Relaxed surfaces of Mg2Pb (Pnma)

Miller indices refer to the conventional cell with roughly a = 7.7 Å, b = 4.5 Å, c = 8.6 Å. A slab's termination, or an adsorbate's site, needn't be the most stable one. Unless it was free, the lattice is the bulk crystal's, which may come from another functional.

A (100) slab (16 Mg and 8 Pb atoms), relaxed in RPBE:
24
Lattice="4.5989 0 0 0 8.8945 0 0 0 29.3012" pbc="T T F"
Mg 1.15 6.259 7.824
Mg 1.15 0.599 8.017
Pb 1.15 3.413 8.6
Pb 3.449 7.883 8.765
Mg 3.449 5.04 9.804
Mg 3.449 1.758 10.341
Mg 1.15 7.321 11.147
Mg 1.15 3.977 11.681
Pb 1.15 1.172 12.576
Pb 3.449 5.593 12.828
Mg 3.449 8.404 13.659
Mg 3.449 2.872 14.267
Mg 1.15 6.022 15.034
Mg 1.15 0.49 15.642
Pb 1.15 3.301 16.473
Pb 3.449 7.723 16.725
Mg 3.449 4.918 17.62
Mg 3.449 1.573 18.154
Mg 1.15 7.137 18.96
Mg 1.15 3.854 19.497
Pb 1.15 1.012 20.537
Pb 3.449 5.481 20.701
Mg 3.449 8.295 21.285
Mg 3.449 2.636 21.478

A (100) slab with H added as an adsorbate (1 H, 32 Mg and 16 Pb atoms), relaxed in RPBE with the first 24 atoms held:
49
Lattice="-9.1977 0 0 -4.5989 -8.8945 0 0 0 29.3012" pbc="T T F"
Mg -8.048 -2.636 6.574
Mg -3.449 -2.636 6.574
Mg -12.647 -8.295 6.767
Mg -8.048 -8.295 6.767
Pb -8.048 -5.481 7.35
Pb -3.449 -5.481 7.35
Pb -5.749 -1.012 7.515
Pb -1.15 -1.012 7.515
Mg -10.347 -3.854 8.554
Mg -5.749 -3.854 8.554
Mg -10.347 -7.137 9.091
Mg -5.749 -7.137 9.091
Mg -8.048 -1.573 9.897
Mg -3.449 -1.573 9.897
Mg -8.048 -4.918 10.431
Mg -3.449 -4.918 10.431
Pb -12.647 -7.723 11.326
Pb -8.048 -7.723 11.326
Pb -10.347 -3.301 11.578
Pb -5.749 -3.301 11.578
Mg -5.749 -0.49 12.409
Mg -1.15 -0.49 12.409
Mg -10.347 -6.022 13.017
Mg -5.749 -6.022 13.017
Mg -8.04 -3.142 13.848
Mg -3.435 -2.78 13.754
Mg -12.651 -8.261 14.345
Mg -8.027 -8.471 14.412
Pb -3.588 -5.421 15.14
Pb -0.933 -1.282 15.3
Pb -5.865 -1.125 15.532
Pb -8.158 -5.8 15.589
Mg -10.373 -3.962 16.514
Mg -6.002 -3.951 16.512
Mg -10.808 -7.209 16.857
Mg -5.798 -7.511 16.958
Mg -3.37 -1.639 17.363
H -7.188 -8.75 17.886
Mg -8.225 -1.739 17.945
Mg -3.632 -4.959 18.166
Mg -8.279 -5.104 18.703
Pb -12.901 -7.889 19.428
Pb -10.723 -3.063 19.52
Pb -5.644 -2.987 19.455
Mg -9.935 -8.866 19.619
Mg -2.072 -0.026 19.754
Mg -10.897 -5.882 20.423
Mg -5.694 -5.858 20.371
Pb -8.3 -6.936 21.348

A (100) slab with H added as an adsorbate (1 H, 32 Mg and 16 Pb atoms), relaxed in RPBE with the first 24 atoms held:
49
Lattice="-9.1977 0 0 -4.5989 -8.8945 0 0 0 29.3012" pbc="T T F"
Mg -8.048 -2.636 6.574
Mg -3.449 -2.636 6.574
Mg -12.647 -8.295 6.767
Mg -8.048 -8.295 6.767
Pb -8.048 -5.481 7.35
Pb -3.449 -5.481 7.35
Pb -5.749 -1.012 7.515
Pb -1.15 -1.012 7.515
Mg -10.347 -3.854 8.554
Mg -5.749 -3.854 8.554
Mg -10.347 -7.137 9.091
Mg -5.749 -7.137 9.091
Mg -8.048 -1.573 9.897
Mg -3.449 -1.573 9.897
Mg -8.048 -4.918 10.431
Mg -3.449 -4.918 10.431
Pb -12.647 -7.723 11.326
Pb -8.048 -7.723 11.326
Pb -10.347 -3.301 11.578
Pb -5.749 -3.301 11.578
Mg -5.749 -0.49 12.409
Mg -1.15 -0.49 12.409
Mg -10.347 -6.022 13.017
Mg -5.749 -6.022 13.017
Mg -8.032 -2.926 13.805
Mg -3.465 -2.926 13.805
Mg -12.638 -8.443 14.4
Mg -8.057 -8.443 14.4
Pb -8.038 -5.636 15.26
Pb -3.459 -5.636 15.26
Pb -5.749 -1.266 15.423
Pb -1.15 -1.21 15.469
Mg -10.347 -3.986 16.42
Mg -5.749 -4.012 16.456
Mg -10.347 -7.44 16.867
Mg -5.749 -7.384 16.913
Mg -8.046 -1.84 17.732
Mg -3.451 -1.84 17.732
Mg -8.054 -5.051 18.334
Mg -3.443 -5.051 18.334
Pb -12.566 -7.969 18.97
Pb -8.129 -7.969 18.97
Pb -10.347 -3.365 19.543
Pb -5.749 -3.484 19.571
Mg -5.749 -0.62 20.129
Mg -10.347 -6.34 20.186
Mg -1.15 -0.456 20.242
Mg -5.749 -6.415 20.316
H -5.749 -7.879 21.515

A (100) slab with H added as an adsorbate (1 H, 32 Mg and 16 Pb atoms), relaxed in RPBE with the first 24 atoms held:
49
Lattice="-9.1977 0 0 -4.5989 -8.8945 0 0 0 29.3012" pbc="T T F"
Mg -8.048 -2.636 6.574
Mg -3.449 -2.636 6.574
Mg -12.647 -8.295 6.767
Mg -8.048 -8.295 6.767
Pb -8.048 -5.481 7.35
Pb -3.449 -5.481 7.35
Pb -5.749 -1.012 7.515
Pb -1.15 -1.012 7.515
Mg -10.347 -3.854 8.554
Mg -5.749 -3.854 8.554
Mg -10.347 -7.137 9.091
Mg -5.749 -7.137 9.091
Mg -8.048 -1.573 9.897
Mg -3.449 -1.573 9.897
Mg -8.048 -4.918 10.431
Mg -3.449 -4.918 10.431
Pb -12.647 -7.723 11.326
Pb -8.048 -7.723 11.326
Pb -10.347 -3.301 11.578
Pb -5.749 -3.301 11.578
Mg -5.749 -0.49 12.409
Mg -1.15 -0.49 12.409
Mg -10.347 -6.022 13.017
Mg -5.749 -6.022 13.017
Mg -8.044 -2.937 13.808
Mg -3.453 -2.937 13.808
Mg -12.639 -8.445 14.393
Mg -8.056 -8.445 14.393
Pb -8.045 -5.654 15.251
Pb -3.452 -5.654 15.251
Pb -1.15 -1.223 15.417
Pb -5.749 -1.233 15.491
Mg -10.347 -3.993 16.363
Mg -5.749 -4.03 16.42
Mg -10.347 -7.389 16.963
Mg -5.749 -7.448 16.986
Mg -8.079 -1.764 17.747
Mg -3.418 -1.764 17.747
Mg -8.089 -5.066 18.298
Mg -3.408 -5.066 18.298
Pb -12.591 -7.893 19.238
Pb -8.104 -7.893 19.238
Pb -10.347 -3.407 19.432
Pb -5.749 -3.465 19.479
Mg -1.15 -0.579 19.98
Mg -5.749 -0.644 20.086
Mg -5.749 -6.322 20.251
Mg -10.347 -6.206 20.773
H -10.347 -6.217 22.51
